Relaxed crystal structures

MoZnGa2Al12Sb16 (I-42m), relaxed in r2SCAN+rVV10:
{"group": "I-42m", "cell": {"a": 12.299, "c": 12.308}, "sites": [["Mo", "2a", 0, 0, 0], ["Zn", "2b", 0, 0, 0.5], ["Ga", "4c", 0, 0.5, 0], ["Al", "8i", 0.2518, 0.2518, 0.0001], ["Al", "16j", -0.0045, 0.2507, 0.2518], ["Sb", "8i", 0.1254, 0.1254, 0.1267], ["Sb", "8i", 0.3766, 0.3766, 0.123], ["Sb", "16j", 0.3746, 0.1238, 0.3756]]}

MoGa3Al12Sb15P (R3m), relaxed in r2SCAN+rVV10:
{"group": "R3m", "cell": {"a": 17.188, "c": 10.681}, "sites": [["Mo", "3a", 0, 0, 0.0423], ["P", "3a", 0, 0, 0.2731], ["Ga", "9b", 0.1666, -0.1666, 0.3332], ["Al", "9b", -0.0777, 0.0777, 0.3324], ["Al", "9b", 0.083, -0.083, 0.6668], ["Al", "18c", 0.7499, -0.0019, 0], ["Sb", "9b", 0.0794, -0.0794, 0.916], ["Sb", "9b", -0.0835, 0.0835, 0.5813], ["Sb", "9b", 0.1669, -0.1669, 0.5822], ["Sb", "18c", 0.5806, 0.6673, 0.9161]]}
